Crystal record: Hf4AgHgN2 (P-6m2)

Hf4AgHgN2 was built from Hf2AuN (P63/mmc; itself a constructed crystal) by replacing Au by Hg, then making a 1 + 1 superlattice of Hg and Ag (0001) planes (on the ordered crystal's own axes).

Our DFT code relaxed the cell in r2SCAN, with our DFT code's soft PAW datasets, plane waves to 500 eV, Gaussian smearing of 0.1 eV. A copy was also relaxed with the hybrid HSE06 (our DFT code) and PBEsol (our DFT code).

Computing times, on virtual CPUs of a shared AMD EPYC server
Method | k-points | One run
r2SCAN (our DFT code) | 13×13×3 | 86 s on 1 CPU
r2SCAN (VASP) | 13×13×3 | not given
PBEsol (our DFT code) | 13×13×3 | 51 s on 1 CPU
OFR2 (VASP) | 13×13×3 | not given
r2SCAN+SOC (our DFT code) | 13×13×3 | 1.7 min on 2 CPUs
HSE12+SOC (our DFT code) | 12×12×3 | 4.9 min on 16 CPUs
HSE06 (our DFT code) | 12×12×3 | 74 s on 12 CPUs
One run is the wall time to compute the 8-atom cell from scratch, at fixed geometry with those k-points, plus any analysis of its bands, orbitals and charges, which differs between methods.

HSE06 tends to make a metal's bands too wide and its moments too large, so a GGA is often nearer to measurement. The density of states is a broadened average over interpolated bands, and can be 20% or more from the value at the Fermi level itself.

Property | r2SCAN | HSE06 | PBEsol
Formation energy (eV/atom) | −0.999 | −0.958 | −1.026
Volume per atom (Å³) | 16.32 | 16.42 | 15.98
Bulk modulus (GPa) | n/a | n/a | 162
Density of states within 0.4 eV of E_F (states/eV per atom) | 0.39 | 0.31 | 0.45
Shear modulus (GPa) | n/a | n/a | 63
Debye temperature from elasticity (K) | n/a | n/a | 286

It has no band gap in r2SCAN, and the states at the Fermi level are mainly Hf d. It has none in HSE12+SOC or HSE06 either. Local-orbital LDA in the program SIESTA disagrees on the formation energy, giving −1.411 eV/atom.

At 0 K, PBEsol finds no imaginary vibration at the zone centre.

{"space_group": "P-6m2 (No. 187)", "abc_angstrom": [3.244, 3.244, 14.326], "angles": [90, 90, 120], "sites": [["N", "2g", 0, 0, 0.2497], ["Hf", "2i", 0.6667, 0.3333, 0.3338], ["Hf", "2h", 0.3333, 0.6667, 0.1633], ["Ag", "1e", 0.6667, 0.3333, 0], ["Hg", "1d", 0.3333, 0.6667, 0.5]]}